Relaxed point defects in ZrN2Be (P3m1)

Each is one defect in a periodic cell, named by the atoms that it adds and removes. Nearby atoms may have rearranged, and its site needn't be the most stable one. Unless it was free, the lattice is the bulk crystal's, which may come from another functional.

One N vacancy (Be24N47Zr24), relaxed in r2SCAN:
95
Lattice="9.535 5.505 0 -19.07 0 0 3.1783 5.505 9.7291" pbc="T T T"
Zr 1.578 2.746 0.144
Zr -9.524 5.499 0.144
Zr -6.357 5.517 0.144
Zr -11.114 2.764 0.313
Zr -4.749 2.759 0.279
Zr -3.194 5.508 0.313
Zr 0.005 5.49 0.313
Zr 3.163 5.518 0.279
Zr 6.353 5.486 0.279
N -0.064 1.816 1.127
N -15.876 1.899 1.127
N -7.898 4.542 1.127
N -12.83 1.852 1.17
N -9.462 1.927 1.17
N -6.456 1.866 1.156
N -3.102 1.905 1.156
N -1.546 4.478 1.17
N 4.79 4.486 1.156
N 1.6 4.529 1.253
N -11.079 4.626 1.253
N -4.823 4.608 1.253
Be 1.595 3.984 2.745
Be -10.604 4.894 2.745
Be -5.293 4.885 2.745
Be -15.647 1.984 2.752
Be -13.084 1.957 2.784
Be -2.817 1.971 2.771
Be -0.252 1.972 2.752
Be -9.244 2.095 2.784
Be -6.655 2.079 2.771
Be -1.51 4.205 2.784
Be 4.705 4.207 2.771
Be -7.939 4.301 2.752
N 0.044 3.553 3.544
N 3.139 3.56 3.546
N -9.456 3.767 3.544
N -6.432 3.759 3.546
N -4.891 6.443 3.544
N 8.061 6.443 3.546
N -13.012 3.492 3.642
N -2.875 3.5 3.642
N -1.589 6.423 3.646
N 4.767 6.423 3.624
N 1.584 6.77 3.642
Zr -4.711 2.723 4.802
Zr -3.106 5.452 4.831
Zr 6.303 5.471 4.802
Zr 0.01 5.595 4.831
Zr 3.176 5.569 4.802
Zr -1.672 8.221 4.831
Zr -9.58 5.458 5.091
Zr -6.293 5.489 5.091
Zr -7.964 8.32 5.091
Zr -4.777 8.255 5.289
Zr 1.592 8.267 5.289
Zr 7.953 8.251 5.289
N -11.168 4.567 5.986
N -4.728 4.56 5.986
N 1.593 4.636 5.986
N -14.322 4.669 6.013
N -1.521 4.665 6.037
N -3.146 7.242 6.037
N 3.259 7.316 6.013
N 6.296 7.282 6.013
N -0.101 7.361 6.037
N -7.924 4.686 6.125
N -9.461 7.272 6.125
N -6.453 7.31 6.125
Be -13.861 4.911 7.538
Be 3.238 6.796 7.538
Be 5.855 7.56 7.538
Be -1.135 4.925 7.597
Be -3.113 6.777 7.597
Be -0.52 7.565 7.597
Be -11.131 4.559 7.707
Be -4.739 4.596 7.707
Be 1.567 4.608 7.707
Be -7.516 4.927 7.678
Be -9.456 6.798 7.678
Be -6.865 7.543 7.678
N 1.826 6.317 8.427
N -1.589 6.423 8.433
N 4.767 6.423 8.355
N 6.147 9.023 8.427
N -3.205 9.433 8.427
N -10.873 6.284 8.499
N -4.519 6.29 8.492
N -7.946 6.423 8.498
N -6.602 9.027 8.499
N -0.239 9.026 8.492
N 3.173 9.462 8.499
N 9.525 9.456 8.492
Zr 1.589 8.245 9.543
Zr -4.756 8.263 9.543
Zr 7.935 8.264 9.543
